Relaxed structures from a DFT study of P on S's site in free-standing monolayer WSSe (Janus 2H)

They can include metastable forms and reference structures, such as a clean host or a free molecule. Learned potentials proposed many of the starting structures, and made any amorphous part.

A slab (PS35Se36W36, charge +2, net moment 1 μB), relaxed in r2SCAN+rVV10:
108
Lattice="19.4011 0 0 -9.7005 16.8018 0 0 0 19" pbc="T T F"
Se -0.001 1.869 7.937
Se 3.242 1.859 7.909
Se 6.471 1.863 7.883
Se 9.7 1.869 7.873
Se 12.933 1.866 7.884
Se 16.162 1.857 7.911
Se -1.609 4.675 7.913
Se 1.611 4.672 7.914
Se 4.846 4.668 7.891
Se 8.086 4.668 7.877
Se 11.317 4.667 7.877
Se 14.553 4.668 7.891
Se -3.235 7.469 7.885
Se 0 7.473 7.889
Se 3.236 7.471 7.884
Se 6.466 7.465 7.877
Se 9.7 7.47 7.875
Se 12.936 7.466 7.877
Se -4.851 10.27 7.874
Se -1.614 10.269 7.874
Se 1.616 10.268 7.874
Se 4.85 10.27 7.874
Se 8.087 10.268 7.877
Se 11.315 10.266 7.877
Se -6.461 13.065 7.883
Se -3.233 13.066 7.873
Se 0 13.07 7.869
Se 3.235 13.067 7.873
Se 6.463 13.064 7.884
Se 9.7 13.074 7.891
Se -8.075 15.866 7.909
Se -4.848 15.869 7.889
Se -1.613 15.867 7.873
Se 1.615 15.866 7.873
Se 4.847 15.868 7.889
Se 8.078 15.869 7.913
W 9.702 0.003 9.573
W 1.643 2.802 9.634
W 4.869 2.801 9.592
W 8.086 2.8 9.577
W 11.314 2.798 9.577
W 14.538 2.801 9.593
W 17.756 2.811 9.635
W -3.235 5.612 9.594
W 0.002 5.633 9.609
W 3.234 5.616 9.594
W 6.471 5.598 9.58
W 9.703 5.606 9.575
W 12.928 5.601 9.58
W -4.852 8.41 9.577
W -1.623 8.411 9.582
W 1.622 8.408 9.582
W 4.856 8.41 9.578
W 8.08 8.4 9.575
W 11.32 8.397 9.575
W -3.229 11.199 9.573
W 0.002 11.209 9.572
W 3.229 11.201 9.574
W 6.467 11.192 9.577
W 9.703 11.204 9.58
W 12.933 11.195 9.577
W -8.07 13.986 9.592
W -4.84 13.998 9.581
W -1.618 13.999 9.572
W 1.617 13.997 9.572
W 4.845 13.998 9.582
W 8.069 13.99 9.593
W -6.452 16.791 9.606
W -3.22 16.795 9.581
W 3.22 16.798 9.582
W 6.448 16.786 9.608
W 9.708 16.784 9.632
P -0.002 1.872 11.077
S 3.278 1.857 11.13
S 6.486 1.859 11.112
S 9.699 1.867 11.107
S 12.918 1.862 11.112
S 16.127 1.854 11.131
S -1.624 4.704 11.13
S 1.626 4.7 11.128
S 4.859 4.675 11.116
S 8.092 4.668 11.107
S 11.311 4.666 11.107
S 14.539 4.676 11.116
S -3.241 7.485 11.112
S -0.001 7.504 11.121
S 3.243 7.487 11.113
S 6.469 7.468 11.107
S 9.7 7.471 11.105
S 12.935 7.471 11.107
S -4.849 10.272 11.107
S -1.613 10.279 11.107
S 1.615 10.276 11.107
S 4.847 10.272 11.108
S 8.086 10.264 11.107
S 11.317 10.261 11.107
S -6.449 13.053 11.112
S -3.225 13.061 11.106
S -0.001 13.071 11.102
S 3.227 13.063 11.107
S 6.452 13.051 11.113
S 9.7 13.06 11.115
S -8.057 15.836 11.13
S 8.062 15.84 11.129
S -4.825 15.856 11.118
S -1.604 15.862 11.106
S 1.606 15.86 11.106
S 4.822 15.855 11.12

A slab (PS35Se36W36, charge +1), relaxed in r2SCAN+rVV10:
108
Lattice="19.4011 0 0 -9.7005 16.8018 0 0 0 19" pbc="T T F"
Se 0 1.867 7.947
Se 3.24 1.858 7.919
Se 6.472 1.865 7.886
Se 9.701 1.867 7.874
Se 12.93 1.865 7.886
Se 16.162 1.858 7.919
Se -1.611 4.675 7.92
Se 1.612 4.675 7.92
Se 4.847 4.665 7.895
Se 8.083 4.668 7.878
Se 11.319 4.668 7.878
Se 14.555 4.665 7.895
Se -3.234 7.472 7.885
Se 0 7.471 7.891
Se 3.235 7.472 7.885
Se 6.468 7.466 7.878
Se 9.701 7.467 7.875
Se 12.934 7.466 7.878
Se -4.85 10.267 7.874
Se -1.616 10.27 7.873
Se 1.617 10.27 7.873
Se 4.851 10.267 7.874
Se 8.086 10.268 7.878
Se 11.316 10.268 7.878
Se -6.462 13.065 7.885
Se -3.231 13.067 7.873
Se 0.001 13.068 7.869
Se 3.232 13.067 7.873
Se 6.463 13.065 7.885
Se 9.701 13.073 7.895
Se -8.074 15.868 7.92
Se -4.847 15.866 7.892
Se -1.614 15.867 7.873
Se 1.615 15.867 7.873
Se 4.847 15.866 7.892
Se 8.075 15.868 7.92
W 1.642 2.812 9.644
W 4.871 2.796 9.597
W 8.092 2.801 9.577
W 11.31 2.801 9.577
W 14.532 2.796 9.596
W 17.76 2.813 9.644
W -3.239 5.619 9.596
W 0.001 5.63 9.613
W 3.239 5.619 9.597
W 6.469 5.601 9.581
W 9.701 5.601 9.575
W 12.933 5.601 9.581
W -4.854 8.407 9.577
W -1.619 8.413 9.582
W 1.62 8.413 9.582
W 4.855 8.407 9.577
W 8.084 8.4 9.575
W 11.317 8.4 9.575
W -6.464 11.194 9.577
W -3.231 11.202 9.572
W 0.001 11.205 9.57
W 3.232 11.202 9.572
W 6.465 11.194 9.577
W 9.701 11.2 9.581
W -8.069 13.986 9.597
W -4.84 13.993 9.582
W -1.613 13.999 9.571
W 1.614 13.999 9.571
W 4.841 13.993 9.582
W 8.07 13.986 9.597
W -6.442 16.787 9.613
W -3.22 16.797 9.582
W 0.001 16.8 9.572
W 3.221 16.797 9.582
W 6.443 16.787 9.613
W 9.702 16.776 9.645
P 0 1.867 11.067
S 3.28 1.857 11.131
S 6.492 1.86 11.113
S 9.701 1.864 11.107
S 12.91 1.861 11.112
S 16.122 1.856 11.131
S -1.63 4.711 11.131
S 1.63 4.711 11.131
S 4.863 4.674 11.117
S 8.089 4.668 11.107
S 11.313 4.668 11.107
S 14.539 4.674 11.117
S -3.24 7.491 11.112
S 0 7.506 11.12
S 3.241 7.492 11.112
S 6.471 7.471 11.107
S 9.701 7.467 11.104
S 12.931 7.471 11.107
S -4.847 10.269 11.106
S -1.615 10.28 11.105
S 1.617 10.281 11.105
S 4.848 10.269 11.106
S 8.083 10.263 11.106
S 11.319 10.262 11.107
S -6.448 13.05 11.113
S 6.45 13.05 11.113
S -3.221 13.062 11.105
S 0.001 13.068 11.1
S 3.222 13.062 11.105
S 9.701 13.055 11.117
S -8.051 15.833 11.131
S -4.817 15.849 11.12
S 4.818 15.849 11.12
S 8.052 15.834 11.131
S -1.605 15.861 11.105
S 1.606 15.861 11.105

A slab (PS35Se36W36, charge +1, net moment 2 μB), relaxed in r2SCAN+rVV10:
108
Lattice="19.4011 0 0 -9.7005 16.8018 0 0 0 19" pbc="T T F"
Se 0.002 1.868 7.921
Se 3.239 1.857 7.902
Se 6.467 1.865 7.883
Se 9.701 1.868 7.874
Se 12.932 1.864 7.879
Se 16.161 1.859 7.895
Se -1.61 4.671 7.902
Se 1.61 4.675 7.901
Se 4.848 4.665 7.885
Se 8.083 4.665 7.874
Se 11.317 4.668 7.874
Se 14.556 4.666 7.885
Se -3.234 7.47 7.881
Se 0.001 7.472 7.883
Se 3.234 7.468 7.881
Se 6.466 7.467 7.874
Se 9.702 7.469 7.871
Se 12.936 7.466 7.875
Se -4.849 10.269 7.874
Se -1.616 10.267 7.876
Se 1.616 10.269 7.874
Se 4.852 10.269 7.873
Se 8.085 10.267 7.874
Se 11.316 10.27 7.875
Se -6.464 13.067 7.882
Se -3.234 13.068 7.877
Se 0.001 13.069 7.873
Se 3.233 13.066 7.873
Se 6.463 13.067 7.879
Se 9.703 13.074 7.886
Se -8.076 15.871 7.903
Se -4.846 15.867 7.886
Se -1.616 15.867 7.876
Se 1.614 15.868 7.874
Se 4.85 15.868 7.886
Se 8.075 15.866 7.895
W 9.699 0.001 9.574
W 1.637 2.811 9.619
W 4.859 2.801 9.588
W 8.087 2.798 9.575
W 11.317 2.801 9.574
W 14.539 2.799 9.584
W 17.763 2.8 9.615
W -3.234 5.612 9.587
W 0 5.625 9.598
W 3.237 5.607 9.586
W 6.471 5.601 9.576
W 9.699 5.603 9.571
W 12.932 5.599 9.575
W -4.853 8.406 9.575
W -1.618 8.404 9.579
W 1.619 8.408 9.579
W 4.851 8.406 9.574
W 8.084 8.399 9.571
W 11.319 8.402 9.571
W -6.465 11.197 9.576
W -3.231 11.201 9.574
W -0.001 11.205 9.573
W 3.233 11.199 9.572
W 6.468 11.199 9.574
W 9.698 11.201 9.576
W -8.073 13.995 9.587
W -4.847 13.999 9.581
W -1.614 13.998 9.574
W 1.618 14.001 9.572
W 4.843 13.997 9.578
W 8.076 13.992 9.585
W -6.448 16.791 9.6
W -3.225 16.799 9.581
W 3.225 16.797 9.579
W 6.459 16.796 9.596
W 9.692 16.784 9.613
P 0.004 1.871 11.091
S 3.264 1.857 11.129
S 6.479 1.865 11.113
S 9.703 1.868 11.106
S 12.921 1.861 11.11
S 16.135 1.859 11.128
S -1.623 4.689 11.124
S 1.621 4.698 11.127
S 4.86 4.674 11.115
S 8.088 4.666 11.105
S 11.312 4.669 11.105
S 14.546 4.672 11.112
S -3.24 7.481 11.113
S 0.003 7.493 11.119
S 3.239 7.478 11.11
S 6.468 7.471 11.104
S 9.703 7.469 11.102
S 12.932 7.467 11.104
S -4.847 10.269 11.108
S -1.615 10.272 11.107
S 1.615 10.276 11.107
S 4.852 10.27 11.105
S 8.084 10.262 11.105
S 11.316 10.266 11.105
S -6.457 13.056 11.114
S -3.229 13.065 11.108
S 0.003 13.07 11.105
S 3.228 13.062 11.107
S 6.455 13.058 11.11
S 9.702 13.062 11.113
S 8.064 15.844 11.127
S -8.068 15.852 11.124
S -4.828 15.858 11.121
S -1.609 15.862 11.109
S 1.609 15.865 11.107
S 4.836 15.86 11.115

A slab (PS35Se36W36, net moment 1 μB), relaxed in r2SCAN+rVV10:
108
Lattice="19.4011 0 0 -9.7005 16.8018 0 0 0 19" pbc="T T F"
Se 0 1.867 7.921
Se 3.238 1.859 7.9
Se 6.469 1.864 7.882
Se 9.701 1.867 7.876
Se 12.933 1.864 7.882
Se 16.164 1.858 7.9
Se -1.611 4.675 7.901
Se 1.612 4.675 7.901
Se 4.846 4.664 7.887
Se 8.083 4.667 7.877
Se 11.319 4.667 7.877
Se 14.556 4.664 7.887
Se -3.232 7.469 7.882
Se 0 7.469 7.887
Se 3.233 7.47 7.882
Se 6.467 7.466 7.877
Se 9.701 7.467 7.875
Se 12.935 7.466 7.877
Se -4.85 10.268 7.876
Se -1.616 10.268 7.877
Se 1.617 10.268 7.877
Se 4.851 10.268 7.877
Se 8.085 10.269 7.877
Se 11.317 10.269 7.877
Se -6.464 13.067 7.882
Se -3.232 13.068 7.877
Se 0 13.068 7.875
Se 3.233 13.067 7.877
Se 6.465 13.067 7.882
Se 9.701 13.073 7.887
Se -8.074 15.869 7.9
Se -4.848 15.867 7.886
Se -1.616 15.868 7.877
Se 1.616 15.868 7.877
Se 4.849 15.867 7.887
Se 8.075 15.868 7.901
W 9.701 -0.001 9.575
W 1.633 2.81 9.615
W 4.862 2.797 9.587
W 8.087 2.8 9.576
W 11.315 2.8 9.576
W 14.54 2.797 9.587
W 17.768 2.809 9.615
W -3.236 5.611 9.587
W 0 5.618 9.599
W 3.236 5.611 9.587
W 6.468 5.601 9.577
W 9.701 5.601 9.573
W 12.934 5.601 9.577
W -4.851 8.403 9.576
W -1.617 8.408 9.58
W 1.618 8.408 9.58
W 4.852 8.403 9.576
W 8.085 8.4 9.573
W 11.318 8.401 9.573
W -6.465 11.199 9.576
W -3.232 11.201 9.574
W 0.001 11.203 9.574
W 3.233 11.202 9.575
W 6.466 11.198 9.577
W 9.701 11.2 9.578
W -8.075 13.994 9.586
W -4.844 13.997 9.58
W -1.615 14 9.574
W 1.615 14 9.574
W 4.845 13.996 9.58
W 8.076 13.993 9.587
W -6.451 16.793 9.598
W -3.227 16.799 9.581
W 3.227 16.799 9.58
W 6.452 16.793 9.598
W 9.701 16.782 9.614
P 0 1.866 11.086
S 3.262 1.86 11.125
S 6.48 1.863 11.112
S 9.701 1.866 11.106
S 12.922 1.863 11.111
S 16.14 1.859 11.125
S -1.624 4.694 11.125
S 1.624 4.694 11.125
S 4.856 4.67 11.112
S 8.087 4.668 11.105
S 11.315 4.668 11.105
S 14.546 4.67 11.112
S -3.237 7.48 11.111
S 0 7.489 11.117
S 3.238 7.48 11.111
S 6.47 7.469 11.105
S 9.701 7.467 11.103
S 12.933 7.469 11.105
S -4.849 10.268 11.106
S -1.616 10.274 11.107
S 1.617 10.275 11.107
S 4.85 10.268 11.106
S 8.084 10.265 11.105
S 11.318 10.265 11.105
S -6.457 13.059 11.111
S -3.227 13.064 11.107
S 0 13.068 11.105
S 3.228 13.065 11.107
S 6.458 13.058 11.112
S 9.701 13.062 11.113
S -8.063 15.848 11.124
S 8.064 15.849 11.125
S -4.832 15.857 11.117
S -1.611 15.864 11.107
S 1.611 15.864 11.107
S 4.832 15.857 11.117

A slab (PS35Se36W36, charge +1), relaxed in HSE06:
108
Lattice="19.3317 0 0 -9.6658 16.7417 0 0 0 19" pbc="T T F"
Se 3.231 1.851 7.924
Se 6.45 1.858 7.885
Se 9.666 1.861 7.873
Se 12.882 1.859 7.884
Se 16.102 1.851 7.923
Se 4.828 4.648 7.897
Se 14.503 4.648 7.895
Se -1.607 4.662 7.924
Se 1.608 4.662 7.924
Se 8.053 4.652 7.877
Se 11.278 4.652 7.876
Se -3.223 7.447 7.884
Se 0 7.446 7.892
Se 3.224 7.447 7.885
Se 6.445 7.439 7.877
Se 9.666 7.441 7.873
Se 12.887 7.439 7.876
Se -4.834 10.231 7.873
Se -1.611 10.234 7.872
Se 1.611 10.234 7.872
Se 4.834 10.231 7.873
Se 8.057 10.232 7.877
Se 11.275 10.232 7.877
Se -6.439 13.018 7.885
Se -3.22 13.02 7.873
Se 0 13.022 7.869
Se 3.22 13.02 7.872
Se 6.44 13.017 7.885
Se 9.666 13.027 7.897
Se -8.043 15.809 7.924
Se -4.829 15.81 7.893
Se -1.609 15.811 7.873
Se 1.609 15.811 7.872
Se 4.829 15.809 7.892
Se 8.044 15.809 7.924
Se 0 1.861 7.965
W 9.666 -0.001 9.568
W 1.65 2.812 9.65
W 4.857 2.786 9.595
W 8.062 2.792 9.572
W 11.269 2.792 9.572
W 14.475 2.786 9.594
W 17.682 2.813 9.649
W -3.229 5.604 9.594
W 0 5.613 9.613
W 3.229 5.604 9.595
W 6.447 5.582 9.577
W 9.666 5.582 9.569
W 12.885 5.582 9.576
W -4.837 8.377 9.572
W -1.614 8.385 9.577
W 1.614 8.385 9.578
W 4.838 8.377 9.572
W 8.056 8.371 9.569
W 11.276 8.371 9.569
W -6.441 11.155 9.572
W -3.221 11.162 9.568
W 0 11.165 9.566
W 3.221 11.162 9.567
W 6.441 11.155 9.572
W 9.666 11.158 9.577
W -8.038 13.933 9.595
W -4.822 13.942 9.578
W -1.607 13.95 9.567
W 1.608 13.95 9.566
W 4.822 13.942 9.577
W 8.039 13.934 9.595
W -6.417 16.726 9.614
W -3.208 16.738 9.578
W 3.208 16.738 9.577
W 6.416 16.726 9.613
W 9.667 16.698 9.649
P 0 1.861 11.014
S 3.282 1.846 11.131
S 16.05 1.845 11.13
S 6.473 1.853 11.108
S 9.666 1.858 11.099
S 12.859 1.854 11.107
S -1.628 4.71 11.13
S 1.627 4.71 11.131
S 4.847 4.659 11.113
S 8.061 4.653 11.099
S 11.271 4.653 11.098
S 14.484 4.659 11.112
S 6.449 7.446 11.099
S 9.666 7.441 11.095
S 12.883 7.445 11.098
S -3.23 7.469 11.107
S 0 7.485 11.115
S 3.23 7.47 11.108
S -4.83 10.233 11.098
S -1.61 10.245 11.098
S 1.611 10.245 11.098
S 4.831 10.233 11.099
S 8.054 10.225 11.099
S 11.278 10.225 11.099
S -6.423 13 11.108
S -3.209 13.015 11.099
S 0 13.022 11.093
S 3.21 13.015 11.098
S 6.423 13 11.108
S 9.666 13.005 11.113
S -8.012 15.767 11.131
S -4.796 15.79 11.116
S -1.599 15.805 11.099
S 1.6 15.805 11.098
S 4.795 15.79 11.115
S 8.012 15.768 11.131

A slab (PS35Se36W36, net moment 1 μB), relaxed in HSE06:
108
Lattice="19.3317 0 0 -9.6658 16.7417 0 0 0 19" pbc="T T F"
Se 0 1.86 7.924
Se 3.229 1.852 7.899
Se 6.447 1.858 7.886
Se 9.666 1.86 7.882
Se 12.885 1.858 7.886
Se 16.103 1.851 7.898
Se 4.83 4.649 7.891
Se 14.502 4.649 7.89
Se -1.607 4.661 7.898
Se 1.607 4.661 7.899
Se 8.054 4.65 7.883
Se 11.278 4.65 7.883
Se -3.222 7.444 7.886
Se 0 7.444 7.89
Se 3.222 7.445 7.886
Se 6.444 7.44 7.883
Se 9.666 7.441 7.882
Se 12.888 7.44 7.883
Se -4.833 10.231 7.882
Se -1.611 10.233 7.882
Se 1.611 10.233 7.882
Se 4.833 10.231 7.882
Se 8.056 10.231 7.883
Se 11.276 10.232 7.883
Se -6.44 13.019 7.886
Se -3.221 13.021 7.883
Se 0 13.021 7.881
Se 3.221 13.02 7.882
Se 6.441 13.019 7.885
Se 9.666 13.025 7.89
Se -8.044 15.81 7.899
Se -4.83 15.81 7.89
Se -1.61 15.811 7.883
Se 1.609 15.811 7.882
Se 4.83 15.809 7.89
Se 8.044 15.809 7.899
W 9.666 -0.001 9.576
W 1.634 2.804 9.607
W 4.844 2.787 9.585
W 8.058 2.79 9.578
W 11.274 2.79 9.577
W 14.488 2.787 9.584
W 17.697 2.804 9.606
W -3.224 5.591 9.584
W 0 5.597 9.594
W 3.224 5.592 9.584
W 6.445 5.581 9.578
W 9.666 5.581 9.575
W 12.887 5.581 9.578
W -4.834 8.373 9.577
W -1.612 8.378 9.58
W 1.612 8.378 9.58
W 4.834 8.373 9.577
W 8.055 8.371 9.575
W 11.277 8.371 9.576
W -6.442 11.159 9.578
W -3.221 11.161 9.576
W 0 11.163 9.576
W 3.221 11.162 9.576
W 6.442 11.159 9.577
W 9.666 11.16 9.578
W -8.046 13.944 9.584
W -4.827 13.947 9.581
W 4.828 13.946 9.579
W 8.046 13.943 9.584
W -1.609 13.95 9.576
W 1.609 13.95 9.576
W -6.43 16.734 9.594
W -3.215 16.739 9.581
W 3.215 16.739 9.58
W 6.43 16.733 9.593
W 9.666 16.714 9.607
P 0 1.86 11.063
S 3.25 1.852 11.119
S 6.455 1.857 11.108
S 9.666 1.859 11.104
S 12.877 1.857 11.107
S 16.083 1.852 11.118
S -1.618 4.678 11.118
S 1.617 4.679 11.119
S 4.837 4.653 11.107
S 8.057 4.651 11.103
S 11.275 4.651 11.103
S 14.494 4.653 11.107
S 6.446 7.442 11.103
S 9.666 7.441 11.101
S 12.886 7.442 11.103
S -3.225 7.452 11.107
S 0 7.46 11.111
S 3.225 7.452 11.107
S -4.832 10.231 11.104
S -1.61 10.237 11.105
S 1.611 10.237 11.105
S 4.832 10.232 11.104
S 8.054 10.229 11.103
S 11.277 10.229 11.103
S -6.436 13.013 11.108
S -3.217 13.018 11.105
S 0 13.021 11.103
S 3.217 13.018 11.104
S 6.436 13.013 11.107
S 9.666 13.016 11.107
S -8.034 15.792 11.118
S -4.817 15.802 11.112
S -1.606 15.808 11.105
S 1.606 15.808 11.105
S 4.817 15.802 11.111
S 8.034 15.792 11.118

A slab (PS35Se36W36, charge -1), relaxed in r2SCAN+rVV10:
108
Lattice="19.4011 0 0 -9.7005 16.8018 0 0 0 19" pbc="T T F"
Se 0.001 1.867 7.847
Se 3.236 1.861 7.859
Se 6.468 1.864 7.862
Se 9.701 1.865 7.864
Se 12.933 1.863 7.861
Se 16.166 1.861 7.858
Se -1.612 4.671 7.858
Se 1.613 4.672 7.859
Se 4.85 4.667 7.86
Se 8.084 4.666 7.863
Se 11.318 4.665 7.863
Se 14.552 4.666 7.86
Se -3.231 7.469 7.861
Se 0.001 7.469 7.862
Se 3.232 7.469 7.862
Se 6.467 7.468 7.863
Se 9.701 7.467 7.864
Se 12.936 7.467 7.863
Se -4.849 10.268 7.864
Se -1.616 10.268 7.864
Se 1.617 10.269 7.864
Se 4.85 10.268 7.864
Se 8.083 10.268 7.863
Se 11.318 10.268 7.863
Se -6.463 13.068 7.862
Se -3.232 13.067 7.865
Se 0 13.067 7.865
Se 3.232 13.068 7.864
Se 6.464 13.068 7.862
Se 9.701 13.069 7.86
Se -8.077 15.87 7.859
Se -4.848 15.867 7.862
Se -1.616 15.867 7.865
Se 1.616 15.867 7.864
Se 4.849 15.867 7.862
Se 8.079 15.869 7.858
W 0.001 0.015 9.556
W 9.7 -0.002 9.562
W -1.603 2.792 9.556
W 1.604 2.793 9.557
W 4.852 2.799 9.555
W 8.084 2.798 9.561
W 11.318 2.798 9.56
W 14.55 2.798 9.555
W -3.233 5.601 9.555
W 0 5.605 9.558
W 3.234 5.602 9.555
W 6.466 5.6 9.559
W 9.701 5.6 9.56
W 12.936 5.599 9.558
W -4.848 8.401 9.56
W -1.615 8.402 9.56
W 1.616 8.403 9.561
W 4.849 8.402 9.56
W 8.084 8.401 9.56
W 11.318 8.401 9.56
W -6.465 11.202 9.56
W -3.232 11.201 9.562
W 0 11.201 9.563
W 3.233 11.202 9.562
W 6.466 11.202 9.561
W 9.701 11.203 9.559
W -8.081 14.001 9.555
W -4.847 14.001 9.561
W -1.616 14.001 9.563
W 1.616 14.001 9.563
W 4.848 14.001 9.561
W 8.082 14.001 9.555
W -6.462 16.799 9.558
W -3.232 16.799 9.561
W 3.232 16.799 9.561
W 6.463 16.799 9.558
S 3.227 1.868 11.084
S 6.465 1.866 11.089
S 9.701 1.866 11.091
S 12.937 1.865 11.089
S 16.176 1.867 11.083
S -1.614 4.659 11.084
S 1.614 4.661 11.085
S 4.847 4.665 11.085
S 8.083 4.666 11.089
S 11.319 4.666 11.089
S 14.555 4.664 11.084
S -3.231 7.465 11.089
S 0.001 7.468 11.091
S 3.232 7.466 11.089
S 6.466 7.467 11.089
S 9.701 7.467 11.09
S 12.936 7.466 11.089
S -4.849 10.267 11.09
S -1.616 10.268 11.092
S 1.617 10.268 11.092
S 4.85 10.268 11.091
S 8.084 10.269 11.089
S 11.318 10.269 11.089
S -6.467 13.07 11.089
S -3.233 13.067 11.092
S 0 13.067 11.093
S 3.233 13.068 11.092
S 6.468 13.071 11.089
S 9.701 13.073 11.084
S -8.087 15.874 11.083
S -4.849 15.868 11.091
S -1.616 15.867 11.092
S 1.616 15.867 11.092
S 4.85 15.867 11.091
S 8.089 15.874 11.084
P 0 1.867 11.153

A slab (PS35Se36W36, charge -1), relaxed in HSE06:
108
Lattice="19.3317 0 0 -9.6658 16.7417 0 0 0 19" pbc="T T F"
Se 0.001 1.86 7.85
Se 3.225 1.854 7.861
Se 6.445 1.857 7.868
Se 9.666 1.858 7.871
Se 12.887 1.857 7.868
Se 16.107 1.854 7.861
Se 8.055 4.649 7.871
Se 11.277 4.649 7.871
Se 14.5 4.65 7.866
Se -1.607 4.657 7.861
Se 1.608 4.657 7.862
Se 4.833 4.65 7.866
Se -3.22 7.443 7.868
Se 0 7.443 7.868
Se 3.221 7.443 7.868
Se 6.443 7.441 7.871
Se 9.666 7.441 7.871
Se 12.889 7.441 7.871
Se -4.831 10.231 7.871
Se -1.61 10.232 7.872
Se 1.611 10.233 7.872
Se 4.832 10.232 7.871
Se 8.054 10.232 7.871
Se 11.278 10.232 7.87
Se -6.441 13.021 7.868
Se -3.22 13.021 7.871
Se 0 13.021 7.873
Se 3.22 13.021 7.872
Se 6.441 13.021 7.868
Se 9.666 13.022 7.866
Se -8.048 15.812 7.861
Se -4.831 15.811 7.868
Se -1.61 15.81 7.872
Se 1.61 15.81 7.872
Se 4.831 15.81 7.868
Se 8.048 15.812 7.861
W 0 0.013 9.552
W 9.666 -0.001 9.565
W -1.6 2.784 9.552
W 1.6 2.784 9.553
W 4.834 2.789 9.556
W 8.055 2.788 9.563
W 11.277 2.788 9.563
W 14.498 2.789 9.556
W -3.221 5.581 9.556
W 0 5.585 9.558
W 3.222 5.582 9.556
W 6.443 5.58 9.561
W 9.666 5.58 9.563
W 12.889 5.579 9.561
W -4.831 8.371 9.563
W -1.61 8.373 9.563
W 1.61 8.373 9.563
W 4.832 8.372 9.563
W 8.055 8.371 9.563
W 11.278 8.371 9.563
W -6.442 11.162 9.563
W -3.221 11.161 9.565
W 0 11.162 9.565
W 3.221 11.162 9.565
W 6.443 11.162 9.563
W 9.666 11.163 9.561
W -8.053 13.952 9.556
W -4.83 13.951 9.562
W -1.61 13.951 9.565
W 1.61 13.951 9.565
W 4.831 13.951 9.563
W 8.054 13.951 9.556
W -6.44 16.74 9.557
W -3.221 16.74 9.562
W 3.221 16.739 9.563
W 6.44 16.739 9.557
S 3.213 1.861 11.08
S 6.44 1.859 11.087
S 9.666 1.859 11.089
S 12.892 1.859 11.087
S 16.12 1.861 11.08
S -1.607 4.641 11.08
S 1.607 4.642 11.08
S 4.829 4.648 11.082
S 8.053 4.649 11.088
S 11.279 4.649 11.088
S 14.503 4.647 11.083
S -3.219 7.438 11.087
S 0 7.44 11.088
S 3.22 7.438 11.087
S 6.443 7.44 11.088
S 9.666 7.441 11.089
S 12.89 7.44 11.088
S -4.832 10.231 11.089
S -1.61 10.231 11.091
S 1.611 10.231 11.091
S 4.833 10.231 11.09
S 8.055 10.233 11.088
S 11.277 10.233 11.088
S -6.445 13.025 11.087
S -3.222 13.021 11.091
S 0 13.021 11.092
S 3.222 13.022 11.091
S 6.445 13.025 11.087
S 9.666 13.027 11.082
S -8.06 15.82 11.079
S -4.834 15.812 11.087
S -1.611 15.811 11.091
S 1.611 15.811 11.091
S 4.833 15.812 11.088
S 8.061 15.819 11.08
P 0 1.86 11.15

A slab (PS35Se36W36, charge -2, net moment 1 μB), relaxed in r2SCAN+rVV10:
108
Lattice="19.4011 0 0 -9.7005 16.8018 0 0 0 19" pbc="T T F"
Se 0.002 1.868 7.847
Se 3.235 1.863 7.859
Se 6.468 1.864 7.862
Se 9.7 1.867 7.869
Se 12.934 1.864 7.863
Se 16.167 1.862 7.858
Se -1.611 4.671 7.861
Se 1.613 4.671 7.86
Se 4.848 4.666 7.863
Se 8.083 4.667 7.865
Se 11.318 4.667 7.866
Se 14.553 4.666 7.862
Se -3.231 7.469 7.861
Se 0 7.47 7.867
Se 3.232 7.469 7.862
Se 6.465 7.468 7.866
Se 9.701 7.468 7.864
Se 12.937 7.469 7.866
Se -4.848 10.268 7.866
Se -1.615 10.27 7.868
Se 1.616 10.27 7.869
Se 4.849 10.268 7.867
Se 8.082 10.269 7.867
Se 11.32 10.27 7.867
Se -6.464 13.07 7.861
Se -3.231 13.068 7.868
Se 0.001 13.069 7.868
Se 3.233 13.069 7.869
Se 6.465 13.069 7.862
Se 9.701 13.071 7.862
Se -8.079 15.872 7.861
Se -4.848 15.867 7.864
Se -1.616 15.868 7.869
Se 1.617 15.868 7.869
Se 4.85 15.867 7.864
Se 8.079 15.872 7.861
W 0 0.021 9.556
W 3.239 0.001 9.557
W 6.467 0.001 9.562
W 9.701 0 9.563
W 12.936 0.001 9.562
W 16.164 0 9.558
W -1.601 2.79 9.556
W 1.602 2.792 9.557
W 4.852 2.797 9.554
W 8.079 2.8 9.561
W 11.322 2.799 9.561
W 14.55 2.798 9.554
W -3.233 5.605 9.555
W 0.001 5.605 9.558
W 3.231 5.604 9.555
W 6.466 5.6 9.56
W 9.7 5.603 9.559
W 12.936 5.599 9.558
W -4.843 8.4 9.559
W -1.621 8.402 9.561
W 1.621 8.401 9.563
W 4.845 8.399 9.56
W 8.086 8.399 9.56
W 11.315 8.4 9.561
W -6.463 11.207 9.56
W -3.232 11.202 9.564
W 0 11.205 9.563
W 3.234 11.202 9.564
W 6.464 11.206 9.561
W 9.701 11.204 9.557
W -8.08 14.001 9.554
W -4.851 14 9.56
W -1.613 14 9.564
W 1.614 14.001 9.566
W 4.851 14.002 9.561
W 8.082 14.001 9.555
S 3.227 1.869 11.082
S 6.463 1.867 11.088
S 9.7 1.868 11.087
S 12.94 1.866 11.088
S 16.175 1.87 11.082
S -1.613 4.66 11.08
S 1.614 4.661 11.083
S 4.845 4.664 11.081
S 8.084 4.667 11.086
S 11.318 4.668 11.085
S 14.556 4.664 11.081
S -3.232 7.465 11.089
S -0.001 7.468 11.087
S 3.233 7.464 11.089
S 6.465 7.468 11.086
S 9.701 7.467 11.088
S 12.937 7.468 11.085
S -4.85 10.267 11.088
S -1.615 10.268 11.09
S 1.616 10.269 11.09
S 4.851 10.266 11.089
S 8.085 10.27 11.084
S 11.318 10.271 11.084
S -6.467 13.072 11.088
S -3.234 13.07 11.09
S 0 13.068 11.093
S 3.235 13.069 11.09
S 6.469 13.073 11.088
S 9.701 13.073 11.081
S -8.088 15.876 11.079
S -4.85 15.868 11.087
S -1.616 15.869 11.09
S 1.617 15.87 11.09
S 4.851 15.868 11.089
S 8.09 15.875 11.081
P -0.001 1.868 11.153
